Relaxed surfaces of Ca9La2O12 (P-3m1)

Miller indices refer to the conventional cell with roughly a = 6.9 Å, c = 8.4 Å. A slab's termination, or an adsorbate's site, needn't be the most stable one. Unless it was free, the lattice is the bulk crystal's, which may come from another functional.

A (01-11) slab (27 Ca, 6 La and 36 O atoms), relaxed in r2SCAN with the first 23 atoms held:
69
Lattice="6.9546 0 0 -3.4773 10.3314 0 0 0 28.0614" pbc="T T F"
Ca 1.812 1.917 12.734
Ca 5.143 1.917 12.734
O 0 6.99 12.714
O 0 3.551 12.85
O 0 0.101 12.854
O 3.477 0.101 12.854
Ca -1.739 5.267 12.854
Ca 1.739 5.267 12.854
O 3.477 6.983 12.858
O 3.477 3.544 12.994
Ca -1.666 8.617 12.973
Ca 1.666 8.617 12.973
La 0 0.2 15.254
O 1.739 1.857 15.301
O 5.216 1.857 15.301
La 3.477 3.513 15.348
Ca 0 3.746 15.284
O 1.837 5.2 15.303
O 5.118 5.2 15.303
Ca 3.477 7.022 15.301
O -1.837 8.844 15.299
O 1.837 8.844 15.299
Ca 0 10.298 15.317
O 3.477 3.512 7.748
O 0 7.029 7.931
Ca -1.742 8.683 7.947
Ca 1.742 8.683 7.947
O 0 0.011 8
O 3.477 0.08 8.116
Ca 1.814 1.89 8.087
Ca 5.14 1.89 8.087
O 0 3.516 8.133
Ca 1.822 5.132 8.064
Ca 5.133 5.132 8.064
O 3.477 6.95 8.117
La 0 6.989 10.345
La 0 0.011 10.416
Ca 3.477 0.202 10.426
O 1.642 1.694 10.418
O 5.313 1.694 10.418
Ca 0 3.539 10.432
O -1.646 5.329 10.408
O 1.646 5.329 10.408
Ca 3.477 6.776 10.437
O -1.732 8.69 10.397
O 1.732 8.69 10.397
O 0 0.157 17.587
O 3.477 0.141 17.711
O 0 3.57 17.718
Ca -1.679 5.396 17.688
Ca 1.679 5.396 17.688
O 3.477 7.076 17.725
Ca -1.708 8.739 17.71
Ca 1.708 8.739 17.71
Ca 1.692 1.787 17.813
Ca 5.263 1.787 17.813
O 3.477 3.642 17.848
O 0 6.993 18.031
O 1.896 2.049 20.045
O 5.059 2.049 20.045
Ca 0 3.375 20.032
Ca 3.477 7.386 20.022
O -1.578 8.642 20.038
O 1.578 8.642 20.038
Ca 3.477 0.145 20.07
O -1.723 5.319 20.081
O 1.723 5.319 20.081
La 3.477 3.687 20.282
La 0 7.007 20.359

A (01-12) slab (27 Ca, 6 La and 36 O atoms), relaxed in r2SCAN:
69
Lattice="6.9546 0 0 0 14.6821 0 0 0 25.9704" pbc="T T F"
Ca 5.105 1.987 7.938
O 2.039 9.266 7.971
La 0.133 8.148 8.147
O 6.743 0.612 8.451
O 3.606 0.627 8.618
Ca 3.389 7.668 8.694
Ca 1.726 13.973 8.907
O 1.48 6.617 9.038
O 5.433 6.731 8.967
Ca 5.243 13.685 9.034
Ca 6.952 5.015 9.642
O 3.541 12.219 9.564
O 0.042 12.27 9.675
Ca 1.841 10.615 9.819
O 5.282 3.153 9.851
O 6.939 9.006 10.26
O 1.537 3.309 10.367
Ca 5.327 10.64 10.358
Ca 3.357 1.908 10.571
La 6.931 1.658 10.67
O 3.53 8.975 10.694
O 1.729 0.092 11.177
Ca 5.242 7.449 11.26
Ca 1.665 7.505 11.293
O 5.278 0.015 11.377
O 6.934 5.821 11.831
La 3.448 13.136 11.79
Ca 0.018 12.937 11.902
O 3.472 5.849 11.958
Ca 5.13 4.226 12.347
Ca 1.771 4.243 12.353
O 5.123 11.575 12.404
O 1.838 11.599 12.453
O 3.479 2.542 12.985
O 6.818 2.542 12.985
Ca 3.362 9.883 12.985
O 1.838 8.167 13.518
Ca 1.771 0.84 13.618
Ca 5.13 0.857 13.624
O 5.123 8.191 13.566
O 3.472 13.917 14.013
Ca 0.018 6.829 14.068
O 6.934 13.944 14.139
La 3.448 6.629 14.18
O 5.278 5.069 14.594
Ca 1.665 12.26 14.677
Ca 5.242 12.316 14.71
O 1.729 4.992 14.794
La 6.931 3.426 15.3
O 3.53 10.791 15.276
Ca 3.357 3.176 15.399
O 1.537 1.775 15.604
Ca 5.327 9.126 15.613
O 6.939 10.759 15.71
O 5.282 1.931 16.119
Ca 1.841 9.151 16.152
Ca 6.952 0.069 16.328
O 0.042 7.496 16.295
O 3.541 7.546 16.406
Ca 5.243 6.081 16.936
O 1.48 13.149 16.932
O 5.433 13.035 17.003
Ca 1.726 5.793 17.063
Ca 3.389 12.098 17.277
O 3.606 4.457 17.352
O 6.743 4.472 17.52
La 0.133 11.617 17.823
Ca 5.105 3.097 18.032
O 2.039 10.5 17.999

A (02-21) slab (36 Ca, 8 La and 48 O atoms), relaxed in r2SCAN with the first 35 atoms held:
92
Lattice="6.9546 0 0 -3.4773 17.836 0 0 0 26.8411" pbc="T T F"
O 3.477 2.712 11.33
O 0 2.666 11.467
O -1.64 11.688 11.49
O 1.64 11.688 11.49
Ca 3.477 13.081 11.907
La 0 13.323 11.91
Ca 1.812 4.205 12.026
Ca 5.143 4.205 12.026
O 0 5.984 12.41
O 3.477 5.984 12.41
O -1.739 14.902 12.41
O 1.739 14.902 12.41
Ca 1.812 7.763 12.793
Ca 5.143 7.763 12.793
La 3.477 16.482 12.909
Ca 0 16.724 12.912
O 1.64 0.281 13.329
O 5.314 0.281 13.329
O 0 9.303 13.352
O 3.477 9.257 13.489
Ca 0 2.034 13.827
Ca -1.739 10.952 13.827
Ca 1.739 10.952 13.827
O 0 12.647 14.165
O 1.64 3.787 14.325
O 5.314 3.787 14.325
O 3.477 12.601 14.302
Ca 3.477 5.18 14.742
La 0 5.422 14.744
Ca -1.666 14.14 14.861
Ca 1.666 14.14 14.861
O 1.739 7.001 15.244
O 5.216 7.001 15.244
O 0 15.919 15.244
O 3.477 15.919 15.244
O 0 7.88 7.912
Ca 3.477 0.294 8.434
Ca -1.647 9.264 8.429
Ca 1.647 9.264 8.429
O 3.477 10.751 8.401
O 1.903 1.726 8.811
O 5.052 1.726 8.811
O 0 10.765 8.907
La 3.477 3.471 9.037
Ca 0 3.003 9.232
Ca -1.813 12.242 9.211
Ca 1.813 12.242 9.211
O 0 14.045 9.533
O 1.757 4.868 9.699
O 5.198 4.868 9.699
O 3.477 13.895 9.715
La 0 6.556 9.789
Ca -1.803 15.517 10.106
Ca 1.803 15.517 10.106
Ca 3.477 6.673 10.301
O 1.699 8.13 10.43
O 5.255 8.13 10.43
O 0 17.183 10.428
O 3.477 17.082 10.553
Ca 1.758 1.043 11.136
Ca 5.197 1.043 11.136
Ca 0 9.991 11.129
La 3.477 8.599 15.743
Ca -1.666 17.69 15.748
Ca 1.666 17.69 15.748
Ca 0 8.802 15.774
O 0 1.394 16.076
O -1.801 10.174 16.135
O 1.801 10.174 16.135
O 3.477 1.318 16.449
Ca 1.795 3.044 16.741
Ca 5.16 3.044 16.741
Ca 3.477 12.015 16.825
O 3.477 4.836 16.962
O -1.869 13.834 17.033
O 1.869 13.834 17.033
O 0 4.876 17.051
Ca 0 15.183 17.455
Ca 1.744 6.256 17.635
Ca 5.211 6.256 17.635
La 3.477 15.278 17.759
O -1.715 16.87 17.944
O 1.715 16.87 17.944
O 0 8.092 18.007
O 3.477 7.884 18.077
Ca 0 0.859 18.415
Ca -1.844 9.559 18.424
Ca 1.844 9.559 18.424
O 1.729 2.107 18.735
O 5.225 2.107 18.735
O 3.477 10.883 18.734
La 3.477 0.791 18.806

A (11-21) slab (36 Ca, 8 La and 48 O atoms), relaxed in r2SCAN with the first 41 atoms held:
92
Lattice="10.9009 0 0 4.2454 10.0402 0 0 0 29.5053" pbc="T T F"
Ca 5.355 3.55 12.048
O 10.805 3.55 12.048
O 7.477 8.57 12.048
O 7.536 2.587 12.58
O 4.34 7.558 12.615
Ca 9.823 7.665 12.571
Ca 2.203 2.614 12.706
O 4.276 1.562 12.996
Ca 9.662 1.486 13.063
La 6.462 6.692 13.149
O 11.787 6.541 13.178
O 1.013 0.672 13.654
Ca 6.464 0.672 13.654
Ca 3.136 5.692 13.654
O 8.587 5.692 13.654
O 5.386 4.843 14.13
La 10.711 4.691 14.158
Ca 7.511 9.898 14.245
O 12.897 9.821 14.312
Ca 4.069 8.77 14.601
Ca 7.35 3.719 14.736
O 1.933 3.826 14.693
O 9.638 8.797 14.728
O 9.696 2.814 15.26
O 6.368 7.834 15.26
Ca 11.819 7.834 15.26
O 6.558 1.803 15.827
Ca 1.141 1.91 15.784
O 3.099 6.871 15.793
Ca 8.667 6.899 15.919
O 10.74 5.847 16.209
Ca 5.225 5.771 16.275
O 3.104 0.786 16.39
La 8.681 0.937 16.362
O 7.477 4.957 16.866
Ca 12.928 4.957 16.866
Ca 9.6 9.977 16.866
O 15.051 9.977 16.866
O 11.85 9.128 17.343
La 6.274 8.976 17.371
Ca 9.73 4.142 17.458
Ca 5.734 0.656 7.944
O 11.879 9.963 8.598
O 8.846 9.08 8.898
Ca 13.896 8.994 9.147
Ca 3.41 3.296 9.544
O 5.254 2.132 9.625
Ca 10.848 8.162 9.599
O 8.779 3.131 9.687
O 5.189 8.276 9.654
O 12.981 7.084 9.753
Ca 7.36 7.415 9.808
La 10.771 2.479 9.89
Ca 7.586 1.365 10.452
O 2.158 1.761 10.473
O 9.748 6.434 10.64
Ca 4.202 6.512 10.609
O 9.933 0.618 10.804
La 4.195 0.352 10.906
O 6.365 5.546 10.986
Ca 11.916 5.671 11.137
O 3.216 4.486 11.419
Ca 8.51 4.575 11.367
O 10.557 9.605 11.478
Ca 5.181 9.506 11.565
O 4.204 4.253 17.612
O 11.905 3.113 17.807
Ca 6.35 3.059 17.897
O 8.546 8.047 17.889
Ca 13.879 8.11 18.01
O 5.386 6.953 18.258
Ca 3.165 2.201 18.365
O 8.532 2.323 18.478
O 12.878 6.108 18.845
Ca 10.771 7.175 18.798
O 5.243 1.259 18.936
Ca 7.504 6.044 18.874
O 2.27 0.252 19.251
Ca 10.993 1.024 19.374
O 9.616 5.252 19.378
La 4.161 5.467 19.642
O 13.882 9.405 19.705
Ca 7.577 0.158 19.902
O 6.326 4.373 19.945
Ca 8.514 9.465 19.895
Ca 11.948 4.181 19.972
O 3.251 3.528 20.348
O 10.376 8.589 20.346
O 10.702 2.657 20.845
La 8.644 3.348 20.769
Ca 5.258 2.547 20.9
O 7.206 1.81 21.41
